Relaxed structures from a DFT study of Ti on Si's site next to a vacancy of Si in SiC (P63mc); 4H polytype, on the hexagonal site of Si and the quasi-cubic site of Si

They can include metastable forms, forms that only their symmetry keeps from distorting, and reference structures, such as a clean host or a free molecule. Many lattices were held, and may come from another functional. Learned potentials proposed many of the starting structures, and made any amorphous part.

A supercell with the defect (80 C, 78 Si and 1 Ti atoms, charge -2, net moment 2 μB), relaxed in HSE06:
159
Lattice="-6.1558 10.6622 0 7.6948 -2.6655 -10.0772 -12.3116 -5.3311 0" pbc="T T T"
Si 0.003 -5.324 -10.074
Si 1.536 -2.682 -10.076
C -6.158 -5.326 -8.187
C -3.085 -5.335 -8.189
C -7.695 -2.665 -8.19
C -4.615 -2.665 -8.191
C -1.537 -2.665 -8.191
C 4.617 -2.659 -8.188
C 1.537 -2.639 -8.166
C -9.232 -0.002 -8.188
C -6.157 -0.003 -8.189
C -3.077 0.001 -8.189
C 0.002 0.005 -8.184
C 3.076 0.003 -8.191
C -10.774 2.666 -8.188
C -7.701 2.662 -8.191
C -4.62 2.663 -8.193
C -1.538 2.666 -8.19
C 1.536 2.669 -8.193
C -6.184 5.319 -8.166
C 0.004 5.333 -8.189
C -3.074 5.33 -8.12
Si -4.621 -6.219 -7.558
Si -6.154 -3.551 -7.553
Si -3.074 -3.556 -7.561
Si 0.006 -3.559 -7.563
Si -7.694 -0.889 -7.554
Si -4.616 -0.889 -7.554
Si -1.537 -0.889 -7.56
Si 4.612 -0.887 -7.559
Si -9.235 1.775 -7.558
Si -6.157 1.78 -7.562
Si -3.082 1.782 -7.563
Si -0.005 1.779 -7.559
Si 3.073 1.776 -7.563
Si -1.549 4.449 -7.56
Si 1.537 4.444 -7.559
Si -4.619 4.453 -7.563
Si -3.089 7.103 -7.564
Si -0.006 7.109 -7.561
Si 1.537 -0.885 -7.546
Si -7.701 4.438 -7.549
C -7.699 -6.217 -5.665
C -9.239 -3.555 -5.679
C -6.153 -3.552 -5.664
C -3.074 -3.558 -5.677
C -10.771 -0.889 -5.662
C -7.695 -0.888 -5.669
C -4.615 -0.89 -5.666
C -1.539 -0.888 -5.664
C 1.538 -0.88 -5.651
C -12.313 1.777 -5.662
C -9.236 1.773 -5.661
C -6.159 1.779 -5.681
C -3.079 1.781 -5.667
C -0.002 1.779 -5.661
C -10.777 4.441 -5.663
C -7.703 4.433 -5.657
C -4.625 4.436 -5.657
C -1.53 4.439 -5.655
C -6.153 7.106 -5.663
C -3.077 7.117 -5.656
Si -3.08 5.331 -5.051
Si -9.233 -5.323 -5.032
Si -6.161 -5.326 -5.041
Si -10.768 -2.666 -5.036
Si -7.686 -2.658 -5.032
Si -4.618 -2.66 -5.011
Si -1.536 -2.669 -5.043
Si -12.309 -0.001 -5.037
Si -9.227 -0.004 -5.033
Si -6.154 -0.008 -5.023
Si -3.081 0.004 -5.043
Si -0.001 0.003 -5.035
Si -10.772 2.666 -5.038
Si -7.69 2.658 -5.034
Si -4.624 2.663 -5.036
Si -1.54 2.668 -5.038
Si -9.233 5.332 -5.04
Si -6.159 5.326 -5.041
Si -4.615 7.999 -5.039
Si -1.542 8 -5.039
C -7.832 -2.745 -3.212
C -4.47 -2.748 -3.181
C -3.07 0.014 -3.164
C -6.154 0.123 -3.209
C -12.32 5.318 -3.161
C -9.224 5.313 -3.158
C -3.076 5.332 -3.153
C -7.668 7.997 -3.159
C -9.233 -5.342 -3.144
C -10.783 -2.663 -3.147
C -12.31 0.002 -3.147
C -9.235 -0.001 -3.146
C 0.002 0.002 -3.145
C -13.847 2.661 -3.149
C -10.773 2.663 -3.147
C -7.697 2.66 -3.147
C -4.61 2.666 -3.146
C -1.541 2.669 -3.149
C -6.156 5.327 -3.149
C -4.61 7.993 -3.148
Si -10.767 -4.44 -2.521
Si -7.679 -4.43 -2.514
Si -12.314 -1.776 -2.52
Si -9.216 -1.774 -2.512
Si -3.057 -1.756 -2.532
Si -13.851 0.887 -2.522
Si -10.766 0.887 -2.518
Si -7.674 0.855 -2.515
Si -4.63 0.861 -2.522
Si -1.54 0.894 -2.518
Si -9.227 3.547 -2.518
Si -6.155 3.544 -2.523
Si -15.385 3.55 -2.519
Si -12.311 3.551 -2.518
Si -3.08 3.555 -2.522
Si -10.784 6.198 -2.529
Si -7.698 6.222 -2.527
Si -4.616 6.216 -2.524
Si -6.145 8.884 -2.519
C -10.788 6.061 -0.676
C -9.1 8.979 -0.675
C -10.771 -4.442 -0.624
C -12.312 -1.769 -0.623
C -9.252 -1.782 -0.619
C -13.855 0.878 -0.625
C -10.769 0.886 -0.622
C -7.695 0.896 -0.621
C -4.613 0.892 -0.623
C -1.521 0.92 -0.62
C -15.382 3.548 -0.622
C -12.325 3.522 -0.622
C -9.221 3.534 -0.621
C -6.155 3.555 -0.624
C -3.079 3.556 -0.623
C -13.853 6.21 -0.619
C -7.698 6.224 -0.627
C -4.616 6.218 -0.624
C -6.126 8.885 -0.621
C -6.234 -1.738 -0.462
Ti -10.81 8.015 -0.143
Si -12.308 -5.328 -0.005
Si -13.847 -2.652 -0.001
Si -10.776 -2.665 -0.004
Si -12.308 0.002 -0.003
Si -9.223 -0.007 -0.006
Si -3.062 0.024 -0.01
Si -13.854 2.65 -0.001
Si -16.918 2.664 -0.002
Si -10.77 2.66 -0.003
Si -7.691 2.654 -0.002
Si -4.62 2.659 -0.007
Si -15.387 5.33 -0.005
Si -12.324 5.302 -0.009
Si -9.24 5.315 -0.009
Si -6.162 5.331 -0.007
Si -3.081 5.326 -0.003
Si -7.682 8.012 -0.01
